Crystal record: Mg6Al2N (Fm-3m)

This crystal was built from Mg6Ga2N (Fm-3m; itself a constructed crystal) by replacing Ga by Al.

How was it computed?
We optimised the atoms and lattice with plane-wave r2SCAN in our DFT code, keeping the symmetry. For comparison we relaxed it with the hybrid HSE06 (our DFT code) and PBEsol (our DFT code).

Computing times, on virtual CPUs of a shared AMD EPYC server
Method | k-points | One run
r2SCAN (our DFT code) | 6×6×6 | 17 s on 1 CPU
PBEsol (our DFT code) | 6×6×6 | 11 s on 1 CPU
r2SCAN+D4 (our DFT code) | 6×6×6 | 8.5 s on 1 CPU
SCAN+rVV10 (VASP) | 6×6×6 | not given
HSE06 (our DFT code) | 6×6×6 | 35 s on 4 CPUs
One run is the wall time to compute the 9-atom cell from scratch, at fixed geometry with those k-points, plus any analysis of its bands, orbitals and charges, which differs between methods.

The resistivity is only the part that phonons cause in a perfect, ordered crystal, by the Boltzmann equation with harmonic phonons and no thermal expansion. In tests, half of 74 compounds measured 1.1 to 2 times r2SCAN's value, or 1.2 to 2.1 times PBEsol's, in part from their defects. A quarter measured more, carbides often several times as much, and a few about a third less than was computed. HSE06 tends to make a metal's bands too wide and its moments too large, so a GGA is often nearer to measurement.

Where are the atoms?
The crystal is cubic (Fm-3m). Its primitive cell in POSCAR format:
Mg6Al2N
1.0
0 4.3313 4.3313
4.3313 0 4.3313
4.3313 4.3313 0
N Mg Al
1 6 2
Direct
0 0 0
0.7543 0.2457 0.2457
0.2457 0.7543 0.7543
0.2457 0.7543 0.2457
0.7543 0.2457 0.7543
0.2457 0.2457 0.7543
0.7543 0.7543 0.2457
0.25 0.25 0.25
0.75 0.75 0.75

What does the calculation predict?
Formation energy (eV/atom): r2SCAN gives −0.191, HSE06 gives −0.146, PBEsol gives −0.172
Volume per atom (Å³): r2SCAN gives 18.06, HSE06 gives 18.20, PBEsol gives 18.04
Resistivity from phonons at 300 K (mean over directions), in μΩ cm: r2SCAN gives 13.3, PBEsol gives 12.6
Bulk modulus (GPa): PBEsol gives 56

It has no band gap in r2SCAN. It has none in HSE06 either.

What is known of its stability?
At 0 K, r2SCAN finds no imaginary vibration in a supercell of 72 atoms.